Relaxed structures from a DFT study of interstitial Zn at the Ga core of the 90° Shockley partial in GaAs (F-43m)

They can include metastable forms and reference structures, such as a clean host or a free molecule. Learned potentials proposed many of the starting structures, and made any amorphous part.

The defect in the dipole's cell (As288Ga288Zn, charge -2), relaxed in r2SCAN:
577
Lattice="19.6274 -19.6999 0.0151 21.968 19.6999 -0.0305 0 0 16.0337" pbc="T T T"
As 20.421 -16.831 0.025
Ga 22.705 -15.993 0.013
As 15.675 -13.544 0.029
As 22.613 -13.541 0.011
Ga 17.992 -12.718 0.025
Ga 24.899 -12.699 0.004
As 10.984 -10.262 0.035
As 17.965 -10.255 0.018
Ga 13.316 -9.421 0.01
Ga 20.283 -9.439 0.011
As 20.319 -6.98 0.009
Ga 29.464 -6.252 0.004
Ga 22.637 -6.158 0
Ga 8.598 -6.126 0.032
Ga 15.7 -6.139 0.008
As 8.506 -3.669 0.033
As 15.838 -3.681 0.003
As 22.76 -3.699 -0.004
As 36.18 -3.736 0.029
Ga 3.789 -2.877 0.02
Ga 18.195 -2.871 -0.001
As 38.157 -0.431 0.009
Ga 1.085 0.408 0.022
As 35.43 2.807 0.026
As 21.156 2.87 -0.01
Ga 23.49 3.7 -0.013
Ga 37.732 3.691 0.015
Ga 16.666 3.765 -0.004
As 30.608 6.094 0.025
As 16.721 6.198 0
As 23.592 6.157 -0.006
Ga 32.949 6.943 0.019
Ga 19.014 7.003 -0.006
Ga 25.925 6.967 -0.001
As 19.022 9.448 0
As 25.952 9.43 0.001
Ga 14.428 10.226 0.015
Ga 21.321 10.267 -0.006
Ga 28.279 10.252 0.016
As 21.273 12.718 -0.004
As 28.246 12.718 0.003
Ga 16.66 13.522 0.005
Ga 23.575 13.537 -0.006
As 23.457 15.99 -0.011
Ga 18.814 16.816 0.001
Ga 31.741 -3.006 0.105
As 3.413 -0.427 0.059
Ga 35.797 0.329 0.087
Ga 7.882 0.398 0.06
Ga 30.603 3.602 0.064
As 14.39 12.659 0.051
Ga 13.967 0.635 0.26
As 32.2 -0.688 0.419
Ga 11.751 0.663 1.32
Ga 12.178 -6.03 1.947
As 12.235 -3.558 1.878
As 28.748 -0.485 1.941
Ga 24.333 0.415 1.93
As 10.991 2.95 1.895
Ga 8.703 7.009 1.944
As 16.973 -16.829 2.038
Ga 19.27 -15.996 2.033
As 19.167 -13.54 2.025
As 26.047 -13.521 1.994
Ga 14.468 -12.752 2.036
Ga 21.468 -12.72 2.017
As 14.466 -10.266 2.023
As 21.434 -10.265 2.013
As 28.307 -10.262 1.983
Ga 30.618 -9.498 1.994
Ga 9.822 -9.389 2.04
Ga 16.797 -9.434 2.024
Ga 23.735 -9.442 2.008
As 30.608 -7.077 1.993
As 16.836 -6.964 2.027
As 23.76 -6.991 2.005
As 9.828 -6.898 2.034
Ga 19.172 -6.154 2.015
Ga 26.064 -6.183 1.994
As 4.991 -3.683 2.033
As 19.304 -3.693 2.019
As 26.152 -3.73 1.992
Ga 21.642 -2.861 1.999
Ga 28.456 -2.938 1.985
Ga 14.661 -2.82 1.979
Ga 35.087 -2.832 2.042
As 21.974 -0.413 1.984
Ga 4.545 0.449 2.049
Ga 17.533 0.415 2.023
Ga 39.286 0.411 2.003
As 4.217 2.893 2.007
As 17.735 2.875 2
As 24.648 2.864 1.982
Ga 34.181 3.534 2.044
Ga 6.489 3.735 1.971
Ga 20.037 3.703 1.998
Ga 27.028 3.654 1.987
Ga 13.234 3.842 1.962
As 27.098 6.128 1.997
As 34.108 6.052 2.017
As 20.137 6.159 1.998
As 13.281 6.256 1.995
Ga 29.449 6.932 2.036
Ga 15.586 7.003 2.003
Ga 22.446 6.985 1.998
As 15.582 9.435 2.014
As 22.472 9.442 2.001
As 29.468 9.423 2.018
Ga 17.87 10.262 2.003
Ga 24.787 10.264 2.003
As 17.822 12.706 2.003
As 24.751 12.724 2.002
Ga 20.109 13.533 2.001
Ga 27.068 13.554 2.009
As 19.995 15.979 1.995
Ga 22.272 16.814 1.993
As 21.975 19.271 1.998
Ga 32.882 -6.231 2.083
As 32.851 -3.808 2.129
Ga 7.318 -2.846 2.097
As 15.253 -0.405 2.055
As 34.631 -0.447 2.071
As 31.729 2.729 2.094
As 6.907 -0.35 2.191
Ga 31.058 0.324 2.269
Ga 9.661 -1.047 2.504
As 11.941 -0.387 3.695
Ga 27.647 0.386 3.905
Ga 35.948 0.378 3.904
Ga 9.87 3.805 3.923
As 9.852 6.234 3.94
As 20.431 -16.829 4.039
Ga 22.716 -15.992 4.038
As 15.689 -13.538 4.033
As 22.616 -13.542 4.024
Ga 18.003 -12.714 4.029
Ga 24.91 -12.727 4.011
As 10.983 -10.266 4.038
As 17.973 -10.255 4.023
As 24.867 -10.281 4.008
Ga 27.162 -9.478 3.992
Ga 13.303 -9.382 4.016
Ga 20.288 -9.439 4.017
As 20.324 -6.983 4.014
As 27.16 -7.047 3.997
As 13.316 -6.892 3.994
Ga 29.468 -6.321 3.992
Ga 22.636 -6.157 4.007
Ga 15.671 -6.106 4.027
Ga 8.645 -6.033 4.05
As 29.47 -3.912 3.973
As 22.755 -3.703 4.002
As 36.232 -3.741 4.014
As 15.768 -3.638 4.035
Ga 3.768 -2.883 4.034
Zn 11.217 -2.851 3.975
Ga 18.151 -2.851 4.017
Ga 25.071 -2.882 3.993
As 3.432 -0.427 4.035
As 25.342 -0.43 3.976
As 38.273 -0.43 4.043
Ga 1.119 0.413 4.027
Ga 20.875 0.419 4.018
As 28.161 2.813 4.012
As 35.458 2.829 4.04
As 14.327 2.926 3.957
As 21.164 2.871 4
As 7.596 2.971 3.991
Ga 16.622 3.715 4.001
Ga 23.499 3.697 3.989
Ga 37.755 3.702 4.01
As 16.699 6.162 4.005
As 23.601 6.158 3.997
Ga 32.949 6.937 4.016
Ga 12.143 7.025 3.999
Ga 18.997 6.98 4.002
Ga 25.933 6.975 3.997
As 12.133 9.449 4.001
As 19.014 9.429 4.003
As 25.965 9.444 4.003
Ga 14.438 10.224 4.021
Ga 21.312 10.256 4.006
Ga 28.295 10.281 4.012
As 14.417 12.651 4.044
As 21.267 12.708 4.006
As 28.286 12.759 4.008
Ga 16.685 13.519 4.014
Ga 23.567 13.53 4.006
As 23.444 15.983 4.003
Ga 18.864 16.816 4.012
As 8.668 -3.543 4.076
Ga 31.697 -3.036 4.15
As 18.531 -0.407 4.075
Ga 14.194 0.476 4.056
Ga 30.599 3.572 4.091
As 30.608 6.073 4.061
Ga 8.083 0.573 4.274
As 31.226 -0.635 4.631
Ga 10.412 0.578 5.321
As 28.911 -0.61 5.737
As 34.886 -0.453 5.933
As 10.948 2.924 5.902
Ga 19.276 -15.995 6.048
As 19.168 -13.537 6.037
As 26.052 -13.515 6.023
Ga 14.51 -12.704 6.032
Ga 21.471 -12.719 6.031
As 21.434 -10.264 6.024
As 28.313 -10.26 5.996
As 14.484 -10.234 6.017
Ga 30.614 -9.472 6.02
Ga 9.822 -9.397 6.041
Ga 16.813 -9.422 6.025
Ga 23.736 -9.443 6.01
As 16.849 -6.962 6.016
As 23.759 -6.994 6.01
As 30.609 -7.045 6.019
As 9.834 -6.909 6.043
Ga 19.181 -6.153 6.016
Ga 26.066 -6.197 6.001
Ga 12.185 -6.044 6.035
As 26.143 -3.752 5.998
As 4.974 -3.709 6.037
As 19.31 -3.697 6.009
As 12.242 -3.577 6.038
Ga 28.447 -3.003 5.954
Ga 7.283 -2.854 6.025
Ga 21.646 -2.867 6.005
Ga 35.099 -2.916 6.011
As 21.979 -0.42 6.014
Ga 24.293 0.433 5.989
Ga 39.359 0.427 6.028
As 4.239 2.874 6.02
As 17.713 2.868 6.011
As 24.63 2.878 6.001
Ga 6.507 3.741 6.019
Ga 13.244 3.721 5.975
Ga 20.028 3.691 6.003
Ga 26.994 3.69 5.987
Ga 34.264 3.683 6.038
As 34.16 6.15 6.025
As 13.263 6.169 5.988
As 20.13 6.152 6.007
As 27.085 6.153 6.008
Ga 8.713 7.003 5.962
Ga 15.561 6.972 6.01
Ga 22.443 6.975 6.002
Ga 29.434 6.958 6.035
As 15.574 9.412 6.022
As 22.469 9.432 6.008
As 29.461 9.439 6.022
Ga 17.869 10.236 6.009
Ga 24.785 10.25 6.008
As 17.834 12.679 6.007
As 24.744 12.709 6.01
Ga 20.118 13.526 6.017
Ga 27.059 13.537 6.007
As 20.013 15.976 6.017
Ga 22.292 16.817 6.02
As 22.05 19.281 6.039
As 16.976 -16.824 6.053
Ga 32.906 -6.266 6.064
As 32.879 -3.837 6.11
Ga 14.628 -2.796 6.073
As 6.776 -0.423 6.093
Ga 4.494 0.412 6.055
Ga 17.351 0.419 6.08
As 31.934 2.804 6.114
As 14.967 -0.338 6.21
Ga 32.624 0.413 6.338
As 10.209 -0.408 7.628
Ga 27.885 0.403 7.844
Ga 10.834 -2.803 7.92
As 25.489 -0.424 7.924
Ga 35.935 0.373 7.939
Ga 9.877 3.767 7.928
Ga 22.732 -15.999 8.041
As 15.681 -13.534 8.043
As 22.63 -13.541 8.031
Ga 18 -12.712 8.041
Ga 24.913 -12.687 8.017
As 17.969 -10.251 8.034
As 24.883 -10.242 8.014
Ga 13.317 -9.424 8.031
Ga 20.287 -9.435 8.028
Ga 27.186 -9.437 8
As 13.358 -6.956 8.009
As 20.322 -6.976 8.024
As 27.205 -6.991 8.006
Ga 22.64 -6.155 8.015
Ga 29.51 -6.196 8.017
Ga 8.599 -6.123 8.043
Ga 15.701 -6.14 8.027
As 36.226 -3.785 8.01
As 8.507 -3.666 8.048
As 15.839 -3.683 8.022
As 22.763 -3.696 8.01
As 29.566 -3.744 8
Ga 18.193 -2.871 8.023
Ga 25.084 -2.865 7.992
As 18.549 -0.426 8.026
As 38.245 -0.435 8.015
Ga 20.864 0.423 8.004
As 28.196 2.845 7.964
As 35.453 2.819 8.04
As 7.636 2.87 8.004
As 21.153 2.873 8.012
As 14.371 3.003 8.008
Ga 23.487 3.704 8.004
Ga 37.76 3.704 8.03
Ga 16.654 3.758 8.012
As 30.609 6.094 8.034
As 9.847 6.201 7.959
As 16.716 6.192 8.015
As 23.59 6.16 8.012
Ga 12.143 6.986 7.989
Ga 19.01 6.999 8.012
Ga 25.923 6.969 8.015
Ga 32.945 6.952 8.024
As 12.135 9.414 7.994
As 19.022 9.444 8.019
As 25.951 9.432 8.018
Ga 14.432 10.213 8.028
Ga 21.323 10.263 8.016
Ga 28.278 10.255 8.026
As 21.28 12.714 8.022
As 28.247 12.721 8.018
Ga 16.687 13.478 8.009
Ga 23.583 13.537 8.02
As 23.471 15.99 8.025
Ga 18.849 16.8 8.018
As 20.446 -16.827 8.052
As 10.983 -10.258 8.05
Ga 3.805 -2.875 8.057
As 3.498 -0.418 8.115
Ga 1.166 0.417 8.089
Ga 7.925 0.389 8.074
Ga 30.61 3.602 8.063
As 14.404 12.647 8.059
Ga 31.883 -3.014 8.171
Ga 13.905 0.62 8.283
As 32.447 -0.626 8.64
Ga 11.655 0.603 9.306
As 34.692 -0.607 9.803
As 12.243 -3.573 9.89
As 28.764 -0.471 9.913
Ga 24.334 0.42 9.944
As 10.979 2.924 9.91
As 19.171 -13.537 10.042
As 26.051 -13.513 10.008
Ga 14.471 -12.754 10.049
Ga 21.476 -12.719 10.033
As 14.468 -10.27 10.041
As 21.44 -10.264 10.027
As 28.307 -10.263 10
Ga 30.616 -9.506 10.009
Ga 16.799 -9.437 10.041
Ga 23.742 -9.438 10.021
As 30.603 -7.083 10.009
As 16.841 -6.968 10.043
As 23.769 -6.986 10.016
As 9.831 -6.901 10.045
Ga 19.176 -6.155 10.031
Ga 26.074 -6.174 10.006
Ga 12.182 -6.056 9.973
As 19.309 -3.695 10.035
As 26.165 -3.72 9.996
Ga 35.101 -3.023 10.028
Ga 21.645 -2.862 10.013
Ga 28.472 -2.928 9.998
Ga 14.685 -2.814 10.002
As 21.978 -0.413 10.001
Ga 17.506 0.413 10.048
Ga 39.277 0.422 10.036
As 4.247 2.865 10.031
As 17.725 2.872 10.018
As 24.648 2.868 9.996
Ga 34.155 3.559 10.033
Ga 6.499 3.746 9.986
Ga 20.029 3.702 10.018
Ga 27.027 3.655 10.002
Ga 13.219 3.822 9.983
As 27.098 6.129 10.011
As 34.103 6.066 10.023
As 13.276 6.239 10.013
As 20.132 6.159 10.019
Ga 29.446 6.939 10.044
Ga 8.708 7.007 9.96
Ga 15.58 6.99 10.02
Ga 22.444 6.985 10.019
As 15.582 9.422 10.03
As 22.475 9.442 10.023
As 29.467 9.428 10.029
Ga 17.87 10.252 10.025
Ga 24.792 10.266 10.023
As 17.823 12.697 10.031
As 24.762 12.726 10.026
Ga 20.111 13.526 10.025
Ga 27.082 13.561 10.029
As 19.996 15.977 10.027
Ga 22.276 16.813 10.023
As 21.972 19.272 10.028
As 16.986 -16.822 10.057
Ga 19.288 -15.991 10.054
Ga 9.822 -9.393 10.056
Ga 32.891 -6.306 10.104
As 5.029 -3.677 10.062
Ga 7.354 -2.806 10.094
As 15.217 -0.401 10.078
Ga 4.674 0.417 10.104
As 31.708 2.759 10.117
As 32.854 -3.884 10.196
As 7.056 -0.348 10.227
Ga 31.035 0.366 10.347
As 11.759 -0.362 11.648
Ga 11.198 -2.756 11.942
Ga 27.669 0.376 11.917
Ga 9.868 3.796 11.941
As 15.674 -13.553 12.048
As 22.618 -13.55 12.038
Ga 17.994 -12.725 12.043
Ga 24.909 -12.728 12.026
As 17.969 -10.265 12.039
As 24.864 -10.283 12.024
Ga 27.159 -9.482 12.009
Ga 13.306 -9.394 12.035
Ga 20.286 -9.445 12.031
As 27.153 -7.05 12.011
As 20.325 -6.988 12.028
As 13.325 -6.903 12.013
Ga 29.462 -6.331 12.011
Ga 22.638 -6.161 12.019
Ga 15.681 -6.112 12.045
As 29.453 -3.92 11.987
As 22.758 -3.705 12.011
Ga 18.164 -2.851 12.035
Ga 25.072 -2.88 11.998
As 3.446 -0.427 12.046
As 25.356 -0.429 11.98
As 38.066 -0.433 11.971
Ga 1.119 0.412 12.045
Ga 20.878 0.419 12.035
Ga 35.673 0.394 11.992
As 28.159 2.812 12.027
As 35.41 2.847 12.03
As 14.294 2.872 11.971
As 21.165 2.871 12.015
As 7.584 2.989 12.015
Ga 16.59 3.689 12.016
Ga 23.502 3.697 12.007
Ga 37.745 3.686 12.019
As 16.686 6.143 12.024
As 9.852 6.226 11.956
As 23.605 6.16 12.015
Ga 32.946 6.937 12.035
Ga 12.141 7.018 12.013
Ga 18.985 6.971 12.022
Ga 25.939 6.978 12.015
As 12.129 9.44 12.016
As 19.008 9.424 12.028
As 25.976 9.45 12.021
Ga 14.439 10.198 12.042
Ga 21.309 10.253 12.026
Ga 28.308 10.293 12.03
As 21.265 12.707 12.03
As 28.31 12.779 12.026
Ga 16.673 13.503 12.041
Ga 23.568 13.529 12.025
As 23.452 15.984 12.025
Ga 18.826 16.815 12.021
As 20.44 -16.83 12.058
Ga 22.731 -16.001 12.05
As 10.984 -10.267 12.053
Ga 8.679 -6.011 12.058
As 36.203 -3.75 12.073
As 15.782 -3.644 12.052
As 8.705 -3.502 12.064
Ga 3.782 -2.884 12.051
As 18.53 -0.407 12.089
Ga 14.057 0.399 12.059
Ga 30.578 3.609 12.115
As 30.599 6.097 12.073
As 14.414 12.62 12.076
Ga 31.675 -3.049 12.187
Ga 8.074 0.599 12.318
As 31.153 -0.647 12.606
Ga 10.317 0.607 13.345
As 28.878 -0.641 13.771
As 10.954 2.925 13.927
As 26.046 -13.512 14.045
Ga 21.46 -12.727 14.041
As 21.425 -10.272 14.038
As 28.305 -10.269 14.012
As 14.485 -10.243 14.035
Ga 23.728 -9.453 14.027
Ga 30.607 -9.485 14.034
Ga 16.813 -9.428 14.042
As 30.591 -7.064 14.038
As 16.853 -6.967 14.035
As 23.748 -7.004 14.026
Ga 19.186 -6.156 14.032
Ga 26.052 -6.21 14.018
Ga 12.179 -6.057 14.038
As 26.113 -3.764 14.009
As 4.997 -3.708 14.046
As 19.319 -3.7 14.024
As 12.234 -3.566 14.025
Ga 28.414 -3.038 13.977
Ga 21.655 -2.869 14.02
Ga 7.307 -2.832 14.046
As 21.994 -0.422 14.026
As 34.719 -0.449 14.04
Ga 24.314 0.426 14.006
Ga 39.201 0.406 14.008
As 4.236 2.873 14.044
As 17.708 2.868 14.024
As 24.633 2.873 14.018
Ga 6.5 3.75 14.041
Ga 13.244 3.721 13.983
Ga 20.027 3.689 14.017
Ga 26.996 3.684 14.01
As 20.13 6.149 14.023
As 27.088 6.149 14.026
As 34.154 6.142 14.04
As 13.263 6.168 14.004
Ga 8.71 6.997 13.976
Ga 15.561 6.969 14.029
Ga 22.444 6.973 14.019
As 15.573 9.408 14.047
As 22.472 9.431 14.025
As 29.462 9.443 14.042
Ga 17.862 10.245 14.031
Ga 24.788 10.25 14.025
As 17.818 12.692 14.042
As 24.75 12.709 14.025
Ga 20.101 13.536 14.029
Ga 27.066 13.537 14.024
As 19.985 15.99 14.03
Ga 22.266 16.822 14.023
As 21.94 19.279 14.002
As 16.948 -16.831 14.061
Ga 19.257 -16.005 14.055
As 19.155 -13.547 14.051
Ga 14.505 -12.713 14.053
Ga 9.825 -9.402 14.06
As 9.832 -6.909 14.059
Ga 32.886 -6.283 14.083
As 32.832 -3.867 14.139
Ga 35.031 -2.901 14.064
Ga 14.646 -2.789 14.081
As 6.752 -0.418 14.112
Ga 4.47 0.41 14.081
Ga 17.341 0.421 14.085
As 31.892 2.837 14.118
Ga 34.23 3.673 14.072
Ga 29.434 6.962 14.061
As 14.948 -0.336 14.203
Ga 32.395 0.427 14.367
As 10.225 -0.379 15.705
Ga 27.901 0.39 15.89
Ga 9.88 3.774 15.943
As 24.864 -10.26 16.034
Ga 27.165 -9.464 16.017
As 27.167 -7.029 16.025
As 13.355 -6.949 16.02
As 29.479 -3.828 16.015
Ga 25.081 -2.87 16.018
Ga 10.841 -2.806 15.954
As 18.553 -0.425 16.025
As 25.498 -0.43 15.951
Ga 20.871 0.42 16.011
As 28.195 2.838 15.989
As 7.635 2.878 16.024
As 14.383 3.021 16.02
As 9.844 6.206 15.977
Ga 12.142 6.99 16.003
As 12.133 9.417 16.011
